Relaxed crystal structures

HoHg (Pm-3m), relaxed in r2SCAN:
{"group": "Pm-3m", "cell": {"a": 3.672}, "sites": [["Ho", "1a", 0, 0, 0], ["Hg", "1b", 0.5, 0.5, 0.5]]}

HoCd (Pm-3m), relaxed in r2SCAN:
{"group": "Pm-3m", "cell": {"a": 3.704}, "sites": [["Ho", "1a", 0, 0, 0], ["Cd", "1b", 0.5, 0.5, 0.5]]}

HoZn (Pm-3m), relaxed in r2SCAN:
{"group": "Pm-3m", "cell": {"a": 3.529}, "sites": [["Ho", "1a", 0, 0, 0], ["Zn", "1b", 0.5, 0.5, 0.5]]}

LaHoZn2 (Fm-3m), relaxed in r2SCAN:
{"group": "Fm-3m", "cell": {"a": 7.297}, "sites": [["Ho", "4a", 0, 0, 0], ["La", "4b", 0.5, 0.5, 0.5], ["Zn", "8c", 0.25, 0.25, 0.25]]}

LiHo2In (Fm-3m), relaxed in r2SCAN:
{"group": "Fm-3m", "cell": {"a": 7.395}, "sites": [["In", "4a", 0, 0, 0], ["Li", "4b", 0.5, 0.5, 0.5], ["Ho", "8c", 0.25, 0.25, 0.25]]}

LiNdHoIn (F-43m), relaxed in r2SCAN:
{"group": "F-43m", "cell": {"a": 7.557}, "sites": [["In", "4a", 0, 0, 0], ["Li", "4b", 0.5, 0.5, 0.5], ["Ho", "4c", 0.25, 0.25, 0.25], ["Nd", "4d", 0.75, 0.75, 0.75]]}

LiHo2Al (Fm-3m), relaxed in r2SCAN:
{"group": "Fm-3m", "cell": {"a": 7.236}, "sites": [["Al", "4a", 0, 0, 0], ["Li", "4b", 0.5, 0.5, 0.5], ["Ho", "8c", 0.25, 0.25, 0.25]]}

LiSmHoAl (F-43m), relaxed in r2SCAN:
{"group": "F-43m", "cell": {"a": 7.342}, "sites": [["Al", "4a", 0, 0, 0], ["Li", "4b", 0.5, 0.5, 0.5], ["Ho", "4c", 0.25, 0.25, 0.25], ["Sm", "4d", 0.75, 0.75, 0.75]]}

LiPrHoAl (F-43m), relaxed in r2SCAN:
{"group": "F-43m", "cell": {"a": 7.422}, "sites": [["Al", "4a", 0, 0, 0], ["Li", "4b", 0.5, 0.5, 0.5], ["Ho", "4c", 0.25, 0.25, 0.25], ["Pr", "4d", 0.75, 0.75, 0.75]]}

LiLaHoAl (F-43m), relaxed in r2SCAN:
{"group": "F-43m", "cell": {"a": 7.481}, "sites": [["Al", "4a", 0, 0, 0], ["Li", "4b", 0.5, 0.5, 0.5], ["Ho", "4c", 0.25, 0.25, 0.25], ["La", "4d", 0.75, 0.75, 0.75]]}
